Relaxed structures: PtTeS on ZrNBr

In the stack, the two sheets are strained by up to about 3% to share a cell.

The stack (Br14N14Pt7S7Te7Zr14), relaxed in r2SCAN+rVV10:
63
Lattice="9.7899 0 0 4.895 8.4783 0 0 0 26.6131" pbc="T T F"
Br 2.098 0.403 7.035
Br 8.391 1.615 7.035
Br 4.895 2.826 7.037
Br 11.188 4.037 7.035
Br 7.692 5.249 7.035
Br 4.195 6.46 7.035
Br 10.489 7.671 7.035
Zr 0 0 8.997
Zr 6.294 1.211 9
Zr 2.796 2.422 9
Zr 9.09 3.634 9
Zr 5.594 4.845 9
Zr 11.887 6.055 9
Zr 8.392 7.267 9
N 4.197 0.807 9.421
N 10.489 2.019 9.42
N 6.993 3.231 9.421
N 3.495 4.441 9.421
N 9.789 5.652 9.422
N 6.294 6.864 9.42
N 12.587 8.074 9.42
N 9.789 0 11.134
N 6.293 1.212 11.136
N 2.798 2.423 11.136
N 9.091 3.633 11.137
N 5.595 4.843 11.135
N 11.886 6.056 11.137
N 8.392 7.268 11.136
Zr 4.196 0.807 11.562
Zr 10.489 2.018 11.561
Zr 6.993 3.23 11.563
Zr 3.496 4.44 11.562
Zr 9.79 5.652 11.565
Zr 6.293 6.864 11.559
Zr 12.587 8.075 11.561
Br 2.093 0.412 13.507
Br 8.384 1.61 13.517
Br 4.897 2.827 13.528
Br 11.185 4.036 13.527
Br 7.7 5.254 13.52
Br 4.201 6.452 13.506
Br 10.489 7.67 13.526
S 5.908 0.977 16.923
S 9.41 2.194 16.931
S 3.105 3.402 16.925
S 6.599 4.607 16.931
S 10.099 5.821 16.925
S 13.591 7.04 16.941
S 7.305 8.236 16.941
Pt 0.31 0.171 18.168
Pt 3.808 1.38 18.16
Pt 7.303 2.592 18.162
Pt 10.801 3.805 18.164
Pt 4.505 5.015 18.164
Pt 8.003 6.224 18.166
Pt 11.497 7.438 18.165
Te 8 0.575 19.648
Te 1.712 1.788 19.647
Te 5.206 2.995 19.644
Te 8.703 4.205 19.649
Te 12.197 5.42 19.65
Te 5.904 6.628 19.648
Te 9.399 7.841 19.648
